Relaxed surfaces of Ba4SnSb (I4mm)

Miller indices refer to the conventional cell with roughly a = 5.3 Å, c = 18.8 Å. A slab's termination, or an adsorbate's site, needn't be the most stable one. Unless it was free, the lattice is the bulk crystal's, which may come from another functional.

A (110) slab (12 Ba, 3 Sb and 3 Sn atoms, net moment 2.3 μB), relaxed in r2SCAN:
18
Lattice="7.5037 0 0 -3.7518 9.5096 0 0 0 27.0555" pbc="T T F"
Ba -3.527 9.507 7.811
Sn 0.208 2.567 9.938
Ba 3.961 3.445 9.943
Ba 0.207 6.047 10.022
Sb 3.962 6.926 9.994
Ba 5.802 0.034 11.549
Ba 2.115 0.037 11.555
Sn 3.961 2.483 13.528
Ba 0.206 3.43 13.528
Ba 3.958 6.042 13.528
Sb 0.21 7.005 13.528
Ba 2.115 0.037 15.5
Ba 5.802 0.034 15.506
Ba 0.207 6.047 17.034
Sn 0.208 2.567 17.117
Ba 3.961 3.445 17.113
Sb 3.962 6.926 17.062
Ba -3.527 9.507 19.245

A (110) slab (12 Ba, 3 Sb and 3 Sn atoms, net moment 2 μB), relaxed in r2SCAN with the first 6 atoms held:
18
Lattice="7.5037 0 0 -3.7518 9.5096 0 0 0 25.1796" pbc="T T F"
Sn 3.752 2.489 11.652
Ba 0 3.479 11.652
Ba 3.752 6.016 11.652
Sb 0 6.996 11.652
Ba 1.876 0.02 13.528
Ba 5.628 0.02 13.528
Ba 3.752 3.528 8.127
Ba 0 6.143 8.11
Sn 0 2.736 8.236
Sb 3.752 6.869 8.283
Ba -1.887 9.496 9.496
Ba 1.887 9.496 9.496
Ba 3.752 3.48 15.193
Ba 0 5.953 15.153
Sb 3.752 7.026 15.439
Sn 0 2.414 15.509
Ba -2.018 9.48 17.333
Ba 2.018 9.48 17.333

A (101) slab (12 Ba, 3 Sb and 3 Sn atoms, net moment 0.9 μB), relaxed in r2SCAN with the first 6 atoms held:
18
Lattice="5.3059 0 0 -2.6529 9.8728 0 0 0 30.1879" pbc="T T F"
Ba 2.653 9.179 13.011
Ba 2.653 2.638 13.94
Sb 2.653 6.025 14.885
Ba 0 8.466 15.566
Sn 0 0.971 16.229
Ba 0 4.369 17.177
Ba 0 0.063 7.722
Ba 2.653 3.927 9.159
Sb 2.653 7.325 10.007
Ba 0 9.727 10.36
Sn 0 2.315 10.87
Ba 0 5.776 12.122
Ba 2.653 7.585 18.254
Ba 2.653 1.193 18.884
Sb 2.653 4.633 20.106
Sn 2.653 9.649 20.982
Ba 0 7.417 21.516
Ba 0 3.056 21.757

A (001) slab (8 Ba, 2 Sb and 2 Sn atoms, net moment 1.4 μB), relaxed in r2SCAN with the first 4 atoms held:
12
Lattice="5.3059 0 0 0 5.3059 0 0 0 32.2829" pbc="T T F"
Sn 2.653 2.653 13.883
Ba 0 0 14.873
Ba 2.653 2.653 17.41
Sb 0 0 18.39
Ba 0 0 8.016
Sb 2.653 2.653 8.802
Ba 2.653 0 11.393
Ba 0 2.653 11.393
Ba 2.653 0 20.924
Ba 0 2.653 20.924
Sn 0 0 23.417
Ba 2.653 2.653 24.423

A (112) slab (12 Ba, 3 Sb and 3 Sn atoms, net moment 0.5 μB), relaxed in r2SCAN with the first 6 atoms held:
18
Lattice="7.5037 0 0 0 10.223 0 0 0 24.4341" pbc="T T F"
Sn 3.752 0.938 11.39
Ba 0 1.86 11.754
Ba 1.876 8.176 12.229
Ba 5.628 8.176 12.229
Ba 3.752 4.219 12.684
Sb 0 5.13 13.044
Sn 0 2.301 8.225
Ba 3.752 3.283 8.436
Ba 1.942 9.697 8.643
Ba 5.562 9.697 8.643
Ba 0 5.514 9.435
Sb 3.752 6.553 9.61
Sn 0 9.69 14.904
Ba 3.752 0.571 15.014
Ba 1.801 6.586 15.845
Ba 5.703 6.586 15.845
Ba 0 2.803 15.973
Sb 3.752 3.79 16.175
